Relaxed structures from a DFT study of P at the coincidence interface of Cu(111) with Ta-terminated WC-type TaN(0001)

They can include metastable forms and reference structures, such as a clean host or a free molecule. Learned potentials proposed many of the starting structures, and made any amorphous part.

A periodic cell (Cu84N27PTa36), relaxed in r2SCAN with the first 30 atoms held:
148
Lattice="7.5849 4.3791 0 -7.5849 4.3791 0 0 0 25.7241" pbc="T T T"
N 2.486 1.462 21.23
N -0.05 2.927 21.23
N 5.007 2.927 21.23
N -2.579 4.377 21.23
N 2.478 4.377 21.23
N 7.535 4.377 21.23
N -0.042 5.841 21.23
N 5.015 5.841 21.23
N 2.478 7.306 21.23
Ta -0.865 1.463 22.699
Ta -3.431 2.9 22.699
Ta 1.626 2.899 22.699
Ta -5.96 4.403 22.699
Ta -0.904 4.404 22.699
Ta 4.153 4.404 22.699
Ta -3.393 5.842 22.699
Ta 1.664 5.842 22.699
Ta -0.902 7.279 22.699
Cu -1.906 1.466 25.014
Cu 0.795 1.462 24.975
Cu -5.442 3.501 25.014
Cu -0.385 3.5 25.014
Cu 4.672 3.501 25.014
Cu -2.908 3.8 25.014
Cu 2.149 3.8 25.014
Cu -4.434 5.844 25.014
Cu -1.733 5.841 24.975
Cu 0.622 5.845 25.014
Cu 3.324 5.841 24.975
Cu -0.38 8.179 25.014
Cu -1.65 2.929 1.35
Cu 3.406 2.93 1.349
Cu -1.609 7.301 1.349
Cu -0.396 0.78 1.358
Cu -4.138 2.924 1.353
Cu 0.921 2.926 1.351
Cu -5.463 5.087 1.364
Cu -0.407 5.085 1.363
Cu 4.651 5.086 1.364
Cu -2.926 5.156 1.362
Cu 2.133 5.162 1.361
Cu 0.879 7.311 1.355
Cu -2.833 2.202 3.412
Cu -0.303 2.219 3.414
Cu 2.225 2.206 3.413
Cu -6.637 4.401 3.419
Cu -4.106 4.398 3.42
Cu -1.581 4.392 3.418
Cu 0.957 4.403 3.415
Cu 3.476 4.397 3.413
Cu 6.014 4.395 3.409
Cu -2.837 6.593 3.413
Cu -0.306 6.578 3.413
Cu 2.222 6.601 3.426
Cu -1.495 1.485 5.462
Cu 1.04 1.498 5.47
Cu -5.302 3.69 5.498
Cu -2.769 3.671 5.468
Cu -0.227 3.683 5.476
Cu 2.298 3.684 5.467
Cu 4.818 3.673 5.465
Cu -4.031 5.868 5.484
Cu -1.502 5.857 5.459
Cu 1.029 5.873 5.49
Cu 3.555 5.864 5.465
Cu -0.228 8.052 5.46
Cu -0.134 0.762 7.494
Cu -3.973 2.943 7.513
Cu -1.418 2.965 7.514
Cu 1.135 2.977 7.529
Cu 3.623 2.963 7.549
Cu -2.682 5.131 7.515
Cu 2.366 5.147 7.542
Cu 4.893 5.143 7.513
Cu -1.416 7.325 7.48
Cu -5.217 5.166 7.585
Cu -0.17 5.154 7.554
Cu 1.099 7.339 7.586
Cu -2.615 2.247 9.531
Cu -0.035 2.234 9.487
Cu -3.831 4.368 9.535
Cu 6.258 4.399 9.478
Cu -2.622 6.615 9.497
Cu 3.711 4.443 9.614
Cu 1.13 4.454 9.606
Cu 2.445 6.551 9.624
Cu -0.133 6.651 9.645
Cu 2.465 2.248 9.716
Cu -6.335 4.391 9.687
Cu -1.327 4.441 9.672
Cu -1.208 1.476 11.393
Cu 5.143 3.819 11.623
Cu 1.2 1.427 11.738
Cu 0.083 3.451 11.75
Cu -2.27 3.574 11.775
Cu 2.24 4.545 11.809
Cu -4.31 4.721 11.822
Cu -2.129 5.893 11.756
Cu 4.071 5.957 11.752
Cu -0.065 8.181 11.75
Cu 0.148 5.77 11.885
Cu 2.071 7.17 11.896
P 3.271 2.599 12.007
Ta -0.931 1.46 13.946
Ta -3.496 2.927 14.027
Ta 1.593 2.921 14.025
Ta -6.025 4.342 14.035
Ta -0.94 4.384 14.028
Ta 4.097 4.371 14.017
Ta -0.931 7.274 14.024
Ta -3.45 5.824 14.084
Ta 1.587 5.829 14.068
N 2.438 1.454 15.493
N -0.091 2.914 15.471
N 4.97 2.918 15.5
N -2.613 4.364 15.503
N 2.442 4.37 15.501
N 7.49 4.372 15.478
N -0.091 5.832 15.501
N 4.963 5.832 15.462
N 2.437 7.297 15.504
Ta -0.924 1.455 16.894
Ta -3.449 2.913 16.916
Ta 1.605 2.913 16.915
Ta -5.981 4.377 16.919
Ta -0.921 4.372 16.918
Ta 4.137 4.377 16.914
Ta -3.45 5.834 16.93
Ta 1.606 5.834 16.929
Ta -0.923 7.297 16.918
N 2.457 1.458 18.365
N -0.071 2.915 18.357
N 4.988 2.919 18.365
N -2.597 4.375 18.365
N 2.46 4.375 18.364
N 7.513 4.38 18.358
N -0.07 5.837 18.366
N 4.99 5.836 18.356
N 2.46 7.298 18.366
Ta -0.902 1.459 19.804
Ta -3.429 2.919 19.808
Ta 1.627 2.92 19.808
Ta -5.958 4.379 19.809
Ta -0.901 4.378 19.809
Ta 4.156 4.379 19.808
Ta -3.43 5.839 19.811
Ta 1.627 5.839 19.811
Ta -0.901 7.299 19.809

A periodic cell (Cu83N27PTa36), relaxed in r2SCAN with the first 30 atoms held:
147
Lattice="7.5849 4.3791 0 -7.5849 4.3791 0 0 0 25.7241" pbc="T T T"
N 2.486 1.462 21.23
N -0.05 2.927 21.23
N 5.007 2.927 21.23
N -2.579 4.377 21.23
N 2.478 4.377 21.23
N 7.535 4.377 21.23
N -0.042 5.841 21.23
N 5.015 5.841 21.23
N 2.478 7.306 21.23
Ta -0.865 1.463 22.699
Ta -3.431 2.9 22.699
Ta 1.626 2.899 22.699
Ta -5.96 4.403 22.699
Ta -0.904 4.404 22.699
Ta 4.153 4.404 22.699
Ta -3.393 5.842 22.699
Ta 1.664 5.842 22.699
Ta -0.902 7.279 22.699
Cu -1.906 1.466 25.014
Cu 0.795 1.462 24.975
Cu -5.442 3.501 25.014
Cu -0.385 3.5 25.014
Cu 4.672 3.501 25.014
Cu -2.908 3.8 25.014
Cu 2.149 3.8 25.014
Cu -4.434 5.844 25.014
Cu -1.733 5.841 24.975
Cu 0.622 5.845 25.014
Cu 3.324 5.841 24.975
Cu -0.38 8.179 25.014
Cu -0.481 0.768 1.366
Cu -4.219 2.914 1.365
Cu -1.731 2.92 1.359
Cu 0.836 2.913 1.366
Cu 3.325 2.92 1.359
Cu -5.549 5.078 1.366
Cu -3.01 5.147 1.365
Cu -0.492 5.079 1.367
Cu 2.047 5.147 1.366
Cu 4.563 5.079 1.366
Cu -1.692 7.292 1.366
Cu 0.797 7.299 1.359
Cu -2.987 2.184 3.433
Cu -0.459 2.195 3.431
Cu 2.069 2.181 3.43
Cu -6.792 4.375 3.432
Cu -4.257 4.38 3.424
Cu -1.738 4.377 3.43
Cu 0.799 4.38 3.422
Cu 3.32 4.378 3.431
Cu 5.856 4.38 3.421
Cu -2.99 6.576 3.432
Cu -0.461 6.562 3.431
Cu 2.07 6.576 3.429
Cu -1.717 1.457 5.492
Cu 0.806 1.454 5.496
Cu -2.99 3.647 5.496
Cu 2.065 3.648 5.486
Cu -5.517 3.651 5.495
Cu -0.459 3.652 5.486
Cu 4.596 3.657 5.492
Cu -4.25 5.839 5.495
Cu -1.728 5.838 5.497
Cu 0.806 5.837 5.485
Cu 3.335 5.841 5.496
Cu -0.468 8.024 5.492
Cu -1.702 2.909 7.545
Cu 0.801 2.915 7.549
Cu 3.333 2.939 7.545
Cu -0.458 5.113 7.55
Cu 2.075 5.104 7.549
Cu 0.788 7.284 7.545
Cu -0.444 0.706 7.565
Cu -4.263 2.92 7.559
Cu -5.506 5.116 7.559
Cu -2.982 5.096 7.559
Cu 4.61 5.131 7.564
Cu -1.748 7.296 7.564
Cu -0.478 2.136 9.62
Cu 2.033 2.234 9.619
Cu -3.027 2.25 9.637
Cu -6.702 4.376 9.639
P -4.25 4.375 9.636
Cu -1.658 4.383 9.621
Cu 0.807 4.374 9.611
Cu 3.389 4.382 9.618
Cu 5.862 4.374 9.638
Cu -3.02 6.499 9.641
Cu 2.045 6.508 9.621
Cu -0.49 6.607 9.618
Cu -1.901 1.452 11.7
Cu -5.408 3.471 11.716
Cu -0.385 3.516 11.684
Cu 4.682 3.488 11.707
Cu -2.896 3.82 11.709
Cu 2.143 3.764 11.677
Cu -4.455 5.813 11.706
Cu 0.659 5.824 11.676
Cu -0.367 8.169 11.7
Cu 0.767 1.474 11.764
Cu 3.329 5.789 11.764
Cu -1.688 5.852 11.764
Ta -0.867 1.459 14.022
Ta -3.43 2.898 14.018
Ta 1.629 2.9 14.008
Ta -5.963 4.403 14.019
Ta -0.906 4.399 14.009
Ta 4.158 4.404 14.024
Ta -3.392 5.846 14.017
Ta 1.661 5.845 14.008
Ta -0.907 7.282 14.023
N 2.486 1.462 15.483
N -0.05 2.927 15.483
N 5.006 2.928 15.489
N -2.579 4.378 15.483
N 2.478 4.379 15.483
N 7.533 4.377 15.489
N -0.044 5.841 15.483
N 5.015 5.841 15.489
N 2.478 7.306 15.483
Ta -0.89 1.463 16.912
Ta -3.419 2.923 16.91
Ta 1.638 2.923 16.908
Ta -5.946 4.381 16.91
Ta -0.89 4.381 16.908
Ta 4.165 4.381 16.912
Ta -3.419 5.841 16.91
Ta 1.637 5.841 16.908
Ta -0.89 7.301 16.912
N 2.481 1.463 18.357
N -0.047 2.923 18.357
N 5.009 2.922 18.359
N -2.576 4.381 18.357
N 2.479 4.381 18.357
N 7.537 4.381 18.359
N -0.047 5.841 18.357
N 5.009 5.842 18.359
N 2.48 7.301 18.357
Ta -0.89 1.462 19.806
Ta -3.418 2.922 19.806
Ta 1.638 2.922 19.805
Ta -5.946 4.381 19.806
Ta -0.89 4.381 19.805
Ta 4.167 4.381 19.806
Ta -3.419 5.841 19.806
Ta 1.638 5.841 19.805
Ta -0.89 7.301 19.806

A slab (Cu84N27PTa36), relaxed in r2SCAN with the first 30 atoms held:
148
Lattice="7.5849 4.3791 0 -7.5849 4.3791 0 0 0 36.35" pbc="T T F"
N 2.486 1.462 13.709
N -0.051 2.927 13.709
N 5.006 2.927 13.709
N -2.579 4.377 13.709
N 2.478 4.377 13.709
N 7.534 4.377 13.709
N -0.042 5.842 13.709
N 5.014 5.842 13.709
N 2.478 7.306 13.709
Ta -0.865 1.463 15.178
Ta -3.431 2.9 15.178
Ta 1.625 2.899 15.178
Ta -5.961 4.404 15.178
Ta -0.904 4.404 15.178
Ta 4.153 4.404 15.178
Ta -3.393 5.842 15.178
Ta 1.663 5.842 15.178
Ta -0.903 7.279 15.178
Cu -1.906 1.466 17.493
Cu 0.795 1.462 17.453
Cu -5.442 3.501 17.493
Cu -0.385 3.501 17.493
Cu 4.671 3.501 17.493
Cu -2.908 3.8 17.493
Cu 2.148 3.8 17.493
Cu -4.435 5.845 17.493
Cu -1.733 5.841 17.453
Cu 0.622 5.845 17.493
Cu 3.323 5.841 17.453
Cu -0.38 8.179 17.493
P 2.482 1.462 4.674
Ta -0.904 1.462 6.502
Ta -3.412 2.911 6.501
Ta 1.618 2.956 6.47
Ta -5.967 4.348 6.471
Ta -0.885 4.392 6.518
Ta 4.173 4.393 6.501
Ta -3.379 5.841 6.471
Ta 1.626 5.842 6.518
Ta -0.884 7.291 6.518
N 2.481 1.462 7.932
N -0.055 2.923 7.979
N 5.013 2.928 7.979
N -2.571 4.375 7.979
N 2.484 4.389 7.979
N 7.529 4.381 7.979
N -0.048 5.842 7.985
N 5.009 5.841 7.961
N 2.484 7.294 7.979
Ta -0.889 1.462 9.386
Ta -3.419 2.923 9.386
Ta 1.638 2.921 9.377
Ta -5.946 4.383 9.378
Ta -0.891 4.381 9.395
Ta 4.165 4.38 9.386
Ta -3.42 5.841 9.378
Ta 1.639 5.841 9.395
Ta -0.891 7.302 9.395
N 2.481 1.462 10.831
N -0.046 2.921 10.838
N 5.007 2.921 10.838
N -2.578 4.382 10.838
N 2.481 4.379 10.838
N 7.539 4.383 10.838
N -0.047 5.842 10.845
N 5.009 5.841 10.838
N 2.481 7.304 10.838
Ta -0.891 1.462 12.284
Ta -3.419 2.922 12.284
Ta 1.638 2.922 12.282
Ta -5.946 4.382 12.282
Ta -0.89 4.381 12.286
Ta 4.166 4.381 12.284
Ta -3.42 5.841 12.282
Ta 1.638 5.841 12.286
Ta -0.89 7.302 12.286
Cu -0.482 0.77 19.57
Cu -4.22 2.916 19.57
Cu -1.732 2.923 19.563
Cu 0.837 2.916 19.57
Cu 3.325 2.923 19.563
Cu -5.549 5.081 19.571
Cu -3.01 5.15 19.57
Cu -0.492 5.081 19.571
Cu 2.046 5.15 19.57
Cu 4.564 5.081 19.571
Cu -1.692 7.295 19.57
Cu 0.797 7.302 19.563
Cu -2.991 2.186 21.635
Cu -0.464 2.2 21.635
Cu 2.066 2.186 21.635
Cu -6.797 4.38 21.636
Cu -4.26 4.383 21.631
Cu -1.74 4.38 21.636
Cu 0.796 4.383 21.631
Cu 3.317 4.38 21.636
Cu 5.853 4.383 21.631
Cu -2.992 6.579 21.635
Cu -0.463 6.565 21.635
Cu 2.065 6.579 21.635
Cu -1.729 1.462 23.699
Cu 0.797 1.463 23.698
Cu -5.523 3.654 23.7
Cu -2.996 3.652 23.7
Cu -0.467 3.654 23.7
Cu 2.06 3.652 23.7
Cu 4.59 3.654 23.7
Cu -4.258 5.842 23.699
Cu -1.731 5.842 23.698
Cu 0.799 5.842 23.699
Cu 3.326 5.842 23.698
Cu -0.468 8.031 23.7
Cu -0.465 0.734 25.764
Cu -4.258 2.923 25.764
Cu -1.729 2.923 25.764
Cu 0.799 2.923 25.764
Cu 3.327 2.923 25.764
Cu -5.522 5.113 25.764
Cu -2.993 5.113 25.764
Cu -0.465 5.113 25.764
Cu 2.063 5.113 25.764
Cu 4.591 5.113 25.764
Cu -1.729 7.303 25.764
Cu 0.799 7.302 25.764
Cu -2.99 2.195 27.823
Cu -0.461 2.195 27.823
Cu 2.067 2.196 27.823
Cu -6.782 4.385 27.823
Cu -4.254 4.385 27.822
Cu -1.726 4.385 27.823
Cu 0.803 4.385 27.822
Cu 3.331 4.385 27.823
Cu 5.859 4.385 27.822
Cu -2.989 6.574 27.823
Cu -0.462 6.575 27.823
Cu 2.067 6.574 27.823
Cu -1.726 1.465 29.864
Cu 0.802 1.465 29.865
Cu -5.519 3.655 29.864
Cu -2.991 3.655 29.864
Cu -0.462 3.655 29.864
Cu 2.066 3.655 29.864
Cu 4.595 3.655 29.864
Cu -4.255 5.844 29.864
Cu -1.726 5.844 29.865
Cu 0.802 5.844 29.864
Cu 3.33 5.844 29.865
Cu -0.463 8.034 29.864

A slab (Cu83N27PTa36), relaxed in r2SCAN with the first 30 atoms held:
147
Lattice="7.5849 4.3791 0 -7.5849 4.3791 0 0 0 36.35" pbc="T T F"
N 2.486 1.462 13.709
N -0.051 2.927 13.709
N 5.006 2.927 13.709
N -2.579 4.377 13.709
N 2.478 4.377 13.709
N 7.534 4.377 13.709
N -0.042 5.842 13.709
N 5.014 5.842 13.709
N 2.478 7.306 13.709
Ta -0.865 1.463 15.178
Ta -3.431 2.9 15.178
Ta 1.625 2.899 15.178
Ta -5.961 4.404 15.178
Ta -0.904 4.404 15.178
Ta 4.153 4.404 15.178
Ta -3.393 5.842 15.178
Ta 1.663 5.842 15.178
Ta -0.903 7.279 15.178
Cu -1.906 1.466 17.493
Cu 0.795 1.462 17.453
Cu -5.442 3.501 17.493
Cu -0.385 3.501 17.493
Cu 4.671 3.501 17.493
Cu -2.908 3.8 17.493
Cu 2.148 3.8 17.493
Cu -4.435 5.845 17.493
Cu -1.733 5.841 17.453
Cu 0.622 5.845 17.493
Cu 3.323 5.841 17.453
Cu -0.38 8.179 17.493
Ta -0.891 1.462 6.5
Ta -3.419 2.922 6.5
Ta 1.638 2.922 6.5
Ta -5.947 4.382 6.5
Ta -0.89 4.382 6.5
Ta 4.166 4.382 6.5
Ta -3.419 5.841 6.5
Ta 1.638 5.841 6.5
Ta -0.89 7.301 6.5
N 2.481 1.462 7.971
N -0.048 2.922 7.971
N 5.009 2.922 7.971
N -2.576 4.382 7.971
N 2.481 4.382 7.971
N 7.537 4.382 7.971
N -0.048 5.842 7.971
N 5.009 5.842 7.971
N 2.48 7.301 7.971
Ta -0.891 1.462 9.386
Ta -3.419 2.922 9.386
Ta 1.638 2.922 9.386
Ta -5.947 4.382 9.386
Ta -0.89 4.382 9.386
Ta 4.166 4.382 9.386
Ta -3.419 5.841 9.386
Ta 1.638 5.841 9.386
Ta -0.89 7.301 9.386
N 2.481 1.462 10.837
N -0.048 2.922 10.837
N 5.009 2.922 10.837
N -2.576 4.382 10.837
N 2.48 4.381 10.837
N 7.537 4.382 10.837
N -0.048 5.842 10.837
N 5.009 5.841 10.837
N 2.48 7.301 10.837
Ta -0.891 1.462 12.284
Ta -3.419 2.922 12.284
Ta 1.638 2.922 12.284
Ta -5.947 4.381 12.284
Ta -0.89 4.381 12.284
Ta 4.166 4.381 12.284
Ta -3.419 5.841 12.284
Ta 1.637 5.841 12.284
Ta -0.89 7.301 12.284
Cu -0.486 0.773 19.571
Cu -4.226 2.919 19.571
Cu -1.738 2.927 19.564
Cu 0.833 2.921 19.572
Cu 3.324 2.927 19.564
Cu -5.552 5.083 19.572
Cu -0.498 5.083 19.571
Cu 4.56 5.086 19.571
Cu -3.015 5.153 19.569
Cu 2.043 5.151 19.57
Cu -1.694 7.299 19.571
Cu 0.794 7.301 19.564
Cu -3.001 2.194 21.639
Cu -0.473 2.207 21.632
Cu 2.062 2.193 21.633
Cu -6.803 4.383 21.633
Cu -4.266 4.388 21.633
Cu -1.749 4.388 21.639
Cu 0.79 4.39 21.632
Cu 3.313 4.388 21.639
Cu 5.845 4.388 21.632
Cu -2.996 6.585 21.637
Cu -0.47 6.568 21.639
Cu 2.058 6.581 21.638
Cu -1.738 1.474 23.697
Cu 0.792 1.473 23.684
Cu -5.529 3.66 23.698
Cu -3.002 3.662 23.709
Cu -0.476 3.666 23.698
Cu 2.056 3.664 23.697
Cu 4.584 3.664 23.709
Cu -4.26 5.853 23.697
Cu -1.736 5.852 23.705
Cu 0.793 5.852 23.708
Cu 3.32 5.852 23.705
Cu -0.475 8.038 23.698
Cu -0.479 0.743 25.747
Cu 0.787 2.938 25.748
Cu -5.531 5.122 25.747
Cu -4.268 2.932 25.772
Cu -1.736 2.93 25.776
Cu 3.311 2.931 25.776
Cu -3 5.123 25.771
Cu -0.479 5.127 25.772
Cu 2.053 5.128 25.772
Cu 4.576 5.124 25.772
Cu -1.743 7.31 25.772
Cu 0.787 7.319 25.776
Cu -2.992 2.197 27.837
Cu -0.46 2.199 27.819
Cu 2.035 2.198 27.815
Cu -6.796 4.415 27.818
Cu -4.259 4.389 27.812
Cu -1.728 4.39 27.837
Cu 0.786 4.41 27.812
Cu 3.301 4.389 27.836
Cu 5.833 4.391 27.811
Cu -3.019 6.577 27.836
Cu -0.48 6.603 27.837
Cu 2.053 6.601 27.838
Cu -1.718 1.477 29.883
P 0.786 1.478 29.89
Cu 2.034 3.65 29.881
Cu -5.542 3.688 29.884
Cu -3.008 3.669 29.86
Cu -0.465 3.652 29.885
Cu 4.58 3.669 29.856
Cu -4.295 5.854 29.881
Cu -1.742 5.858 29.873
Cu 0.786 5.856 29.86
Cu 3.314 5.857 29.873
Cu -0.467 8.07 29.882

A slab (Cu83N27PTa36), relaxed in r2SCAN with the first 30 atoms held:
147
Lattice="7.5849 4.3791 0 -7.5849 4.3791 0 0 0 36.35" pbc="T T F"
N 2.486 1.462 13.709
N -0.051 2.927 13.709
N 5.006 2.927 13.709
N -2.579 4.377 13.709
N 2.478 4.377 13.709
N 7.534 4.377 13.709
N -0.042 5.842 13.709
N 5.014 5.842 13.709
N 2.478 7.306 13.709
Ta -0.865 1.463 15.178
Ta -3.431 2.9 15.178
Ta 1.625 2.899 15.178
Ta -5.961 4.404 15.178
Ta -0.904 4.404 15.178
Ta 4.153 4.404 15.178
Ta -3.393 5.842 15.178
Ta 1.663 5.842 15.178
Ta -0.903 7.279 15.178
Cu -1.906 1.466 17.493
Cu 0.795 1.462 17.453
Cu -5.442 3.501 17.493
Cu -0.385 3.501 17.493
Cu 4.671 3.501 17.493
Cu -2.908 3.8 17.493
Cu 2.148 3.8 17.493
Cu -4.435 5.845 17.493
Cu -1.733 5.841 17.453
Cu 0.622 5.845 17.493
Cu 3.323 5.841 17.453
Cu -0.38 8.179 17.493
P -0.046 2.92 4.674
Ta -0.91 1.428 6.471
Ta -3.432 2.921 6.502
Ta 1.677 2.922 6.471
Ta -5.941 4.371 6.501
Ta -0.91 4.416 6.47
Ta 4.172 4.371 6.518
Ta -3.413 5.851 6.518
Ta 1.645 5.852 6.501
Ta -0.902 7.301 6.518
N -0.048 2.922 7.932
N 2.485 1.456 7.979
N 5.009 2.922 7.985
N -2.584 4.383 7.979
N 2.485 4.388 7.979
N 7.54 4.375 7.979
N -0.045 5.849 7.979
N 5.001 5.841 7.979
N 2.48 7.301 7.961
Ta -0.89 1.463 9.378
Ta -3.417 2.922 9.386
Ta 1.637 2.922 9.378
Ta -5.948 4.383 9.386
Ta -0.89 4.381 9.377
Ta 4.166 4.383 9.395
Ta -3.419 5.84 9.395
Ta 1.637 5.84 9.386
Ta -0.889 7.301 9.395
N 2.479 1.463 10.838
N -0.048 2.922 10.831
N 5.009 2.922 10.845
N -2.574 4.38 10.838
N 2.478 4.381 10.838
N 7.537 4.384 10.838
N -0.047 5.839 10.838
N 5.011 5.843 10.838
N 2.48 7.301 10.838
Ta -0.891 1.463 12.282
Ta -3.419 2.922 12.284
Ta 1.637 2.922 12.282
Ta -5.947 4.381 12.284
Ta -0.89 4.381 12.282
Ta 4.166 4.381 12.286
Ta -3.419 5.841 12.286
Ta 1.637 5.841 12.284
Ta -0.89 7.301 12.286
Cu -0.484 0.769 19.572
Cu -4.221 2.915 19.57
Cu -1.733 2.922 19.564
Cu 0.835 2.915 19.572
Cu 3.323 2.922 19.565
Cu -5.55 5.08 19.572
Cu -3.012 5.148 19.571
Cu -0.493 5.081 19.571
Cu 2.044 5.149 19.571
Cu 4.563 5.08 19.571
Cu -1.694 7.294 19.571
Cu 0.795 7.301 19.564
Cu -2.992 2.184 21.637
Cu -0.465 2.198 21.64
Cu 2.062 2.184 21.64
Cu -6.799 4.38 21.641
Cu -4.262 4.381 21.634
Cu -1.741 4.379 21.638
Cu 0.794 4.382 21.634
Cu 3.313 4.379 21.637
Cu 5.85 4.381 21.633
Cu -2.995 6.576 21.637
Cu -0.466 6.565 21.637
Cu 2.063 6.579 21.637
Cu -1.732 1.459 23.703
Cu 0.794 1.461 23.708
Cu -2.997 3.648 23.699
Cu 2.055 3.65 23.704
Cu -5.526 3.654 23.705
Cu -0.468 3.653 23.705
Cu 4.583 3.65 23.699
Cu -4.262 5.839 23.703
Cu -1.735 5.841 23.698
Cu 0.796 5.843 23.698
Cu 3.322 5.84 23.698
Cu -0.473 8.031 23.704
Cu -0.465 0.734 25.777
Cu -4.257 2.924 25.763
Cu -1.725 2.918 25.766
Cu 0.796 2.92 25.778
Cu 3.318 2.918 25.767
Cu -5.527 5.113 25.778
Cu -2.995 5.108 25.762
Cu -0.465 5.114 25.763
Cu 2.058 5.115 25.762
Cu 4.587 5.108 25.763
Cu -1.736 7.302 25.763
Cu 0.796 7.309 25.766
Cu -2.993 2.194 27.813
Cu -4.268 4.387 27.823
Cu -1.731 4.379 27.813
Cu 0.797 4.373 27.823
Cu 3.325 4.379 27.813
Cu 5.862 4.388 27.823
Cu -2.998 6.573 27.813
Cu -0.465 6.574 27.813
Cu 2.059 6.574 27.813
Cu -0.447 2.181 27.863
Cu 2.041 2.182 27.861
Cu -6.787 4.405 27.862
Cu -1.757 1.461 29.834
Cu -5.511 3.631 29.835
Cu -0.479 3.674 29.835
Cu 2.07 3.674 29.833
Cu -4.237 5.839 29.834
Cu -0.482 8.011 29.833
Cu -2.994 3.65 29.861
Cu 4.586 3.65 29.861
Cu -1.733 5.841 29.868
Cu 0.796 5.845 29.862
Cu 3.324 5.841 29.869
